Relaxed point defects in Na2Zn3O4 (C2/c)

Each is one defect in a periodic cell, named by the atoms that it adds and removes. Nearby atoms may have rearranged, and its site needn't be the most stable one. Unless it was free, the lattice is the bulk crystal's, which may come from another functional.

Na in place of one Zn atom (Na49O96Zn71, charge -1), relaxed in r2SCAN:
216
Lattice="-4.0365 8.3795 -10.7801 4.0365 8.3795 10.7801 14.6196 0 -0.0639" pbc="T T T"
Zn 10.174 8.17 -9.492
Zn 7.157 9.012 -8.639
O 1.757 6.809 -8.458
O 9.067 9.585 -8.49
Na 3.984 7.93 -8.432
Na 8.232 6.064 -7.809
O 10.466 7.173 -7.793
Na 0.922 8.864 -7.783
O 3.149 9.976 -7.763
Zn -2.242 7.769 -7.583
Zn 5.064 10.574 -7.609
Zn 2.042 5.808 -6.76
O -0.795 6.704 -6.773
O 4.886 6.716 -6.753
Zn 9.356 8.6 -6.783
O 6.501 9.499 -6.793
Zn 2.021 11.403 -6.769
O -2.399 9.471 -6.698
Zn -0.982 4.983 -5.921
Zn 6.333 7.778 -5.941
Zn -0.977 10.573 -5.9
Na 10.478 6.059 -5.765
O 8.243 7.173 -5.788
O 0.934 9.969 -5.753
Na 3.15 8.858 -5.726
Na 10.467 11.621 -5.631
O 9.644 4.014 -5.093
Na 7.417 5.123 -5.098
O 2.341 6.799 -5.063
Na 0.096 7.92 -5.09
O 9.65 9.57 -5.07
Na 7.406 10.69 -5.108
O 2.323 12.384 -5.062
Zn 4.25 6.206 -4.899
Zn 11.569 8.971 -4.922
Zn 4.228 11.773 -4.901
O 12.966 4.491 -4.163
O 4.111 4.468 -4.077
Zn 1.222 5.381 -4.065
O 5.702 7.27 -4.093
O 11.362 7.256 -4.071
Zn 8.539 8.157 -4.081
O 13.005 10.054 -4.108
Zn 1.221 10.961 -4.056
O 5.646 12.845 -4.06
O 4.069 10.05 -4.047
O 11.416 12.87 -4.039
Zn 12.817 6.19 -3.26
Zn 5.533 3.4 -3.238
Zn 5.51 8.984 -3.225
Zn 12.834 11.774 -3.243
O 7.439 4.008 -3.076
Na 9.668 5.138 -3.065
O 0.099 6.784 -3.092
O 7.422 9.584 -3.077
Na 2.31 7.881 -2.994
Na 9.625 10.69 -3.028
O 0.119 12.39 -3.045
Na 2.351 13.498 -3.038
Na -0.693 3.245 -2.513
O 1.557 4.379 -2.399
Na 6.588 6.06 -2.397
O 8.825 7.175 -2.381
O 1.52 9.978 -2.358
Na 6.598 11.641 -2.405
O 8.83 12.76 -2.369
Na -0.718 14.44 -2.374
Na -0.702 8.817 -2.344
Zn 10.74 2.197 -2.238
Zn 3.446 4.97 -2.222
Zn 10.738 7.773 -2.216
Zn 3.432 10.568 -2.205
Zn 10.744 13.353 -2.214
O 12.158 1.092 -1.437
Zn 7.746 3.024 -1.371
O 4.892 3.905 -1.397
O 10.528 3.91 -1.374
Zn 0.358 5.776 -1.355
O 3.332 6.685 -1.374
O 12.171 6.707 -1.413
Zn 7.72 8.595 -1.377
O 4.874 9.506 -1.38
O 10.551 9.498 -1.369
Zn 0.398 11.395 -1.352
O 3.26 12.295 -1.352
O 12.185 12.281 -1.396
Zn 7.721 14.185 -1.376
O 4.874 15.094 -1.384
O 10.558 15.074 -1.362
O 3.261 1.118 -1.345
O 13.887 4.282 -0.651
Zn 12.049 4.93 -0.613
Zn 12.002 16.145 -0.558
Zn 4.7 2.195 -0.533
Zn 4.706 7.776 -0.526
Zn 12.002 10.552 -0.549
Zn 4.703 13.366 -0.543
Na 8.847 0.491 -0.354
O 6.615 1.598 -0.376
Na 8.864 6.06 -0.351
O 6.618 7.179 -0.373
O 13.912 9.982 -0.401
O 6.61 12.764 -0.374
O 13.915 15.553 -0.409
Na 1.46 3.292 -0.346
Na 1.559 8.924 -0.322
Na 8.851 11.643 -0.34
Na 1.53 14.444 -0.325
Na 13.115 2.318 0.207
O 0.735 6.919 0.198
O 8.024 4.012 0.33
Na 5.764 5.137 0.287
Na 13.163 7.846 0.291
O 8.01 9.593 0.318
Na 5.781 10.709 0.299
O 0.702 12.392 0.347
Na 13.096 13.499 0.264
O 8.008 15.19 0.32
Na 5.784 16.306 0.291
O 0.701 1.205 0.353
Zn 2.611 0.625 0.503
Zn 9.95 3.442 0.505
Zn 2.558 6.232 0.47
Zn 9.922 8.981 0.479
Zn 2.617 11.808 0.498
Zn 9.916 14.588 0.485
O 4.051 1.693 1.314
O 9.753 1.7 1.326
Zn 6.899 2.598 1.319
O 11.409 4.513 1.284
Na 14.21 5.293 1.293
O 4.043 7.261 1.309
O 9.755 7.265 1.341
Zn 6.898 8.172 1.322
O 11.326 10.096 1.289
Zn 14.211 10.97 1.291
O 4.063 12.872 1.306
O 9.735 12.87 1.339
Zn 6.902 13.764 1.322
O 11.359 15.658 1.293
O 2.386 4.503 1.36
O 2.471 10.095 1.359
O 2.439 15.653 1.351
Zn 3.85 3.433 2.138
Zn 11.184 11.811 2.148
Zn 11.239 6.237 2.186
Zn 3.876 8.979 2.168
Zn 3.885 14.588 2.165
O 5.774 4.008 2.306
Na 8.032 5.133 2.347
Na 15.258 7.851 2.29
O 5.787 9.594 2.323
Na 8.019 10.705 2.341
O 13.099 12.394 2.296
Na 15.331 13.5 2.31
Na 15.311 2.324 2.369
O 13.064 6.919 2.449
Na 12.345 3.293 2.983
Na 4.935 6.045 3.001
O 7.178 7.177 3.016
Na 12.248 8.924 2.965
O 14.511 9.984 2.986
Na 4.953 11.648 2.983
O 7.189 12.764 3.018
O 14.535 4.284 3.231
Zn 9.09 7.779 3.173
Zn 1.801 10.555 3.201
Zn 9.096 13.368 3.189
Zn 1.755 4.934 3.257
O 3.274 3.908 4.016
O 8.903 3.904 4.038
Zn 13.443 5.773 4
O 10.461 6.686 4.026
Zn 6.075 8.595 4.019
O 3.25 9.499 4.019
O 8.924 9.509 4.027
Zn 13.398 11.394 3.994
O 1.617 12.287 4.04
O 10.541 12.299 3.998
O 1.629 6.708 4.058
Zn 10.35 4.964 4.867
Zn 3.062 7.772 4.863
Zn 10.367 10.571 4.851
O 12.24 4.373 5.04
Na 7.21 6.058 5.041
O 4.975 7.172 5.026
Na 14.505 8.821 4.991
O 12.28 9.98 5
Na 7.201 11.643 5.042
O 4.967 12.763 5.012
Na 11.488 7.89 5.641
Na 4.136 5.127 5.71
O 13.7 6.781 5.735
O 6.376 9.587 5.72
Na 4.172 10.698 5.677
Zn 15.604 6.194 5.842
Zn 15.585 11.775 5.82
Zn 8.287 8.983 5.87
Zn 12.573 5.376 6.705
O 8.096 7.268 6.737
O 17.054 7.262 6.654
Zn 5.266 8.157 6.725
O 9.726 10.053 6.691
O 15.416 10.06 6.687
Zn 12.581 10.966 6.698
Zn 9.549 6.205 7.541
Zn 16.851 8.979 7.504
O 11.457 6.798 7.706
Na 13.7 7.911 7.732
O 4.151 9.569 7.715
Na 6.398 10.703 7.751
O 5.555 7.171 8.432
Na 10.643 8.862 8.375
O 12.866 9.969 8.392
Zn 7.464 7.776 8.583
Zn 4.445 8.597 9.427
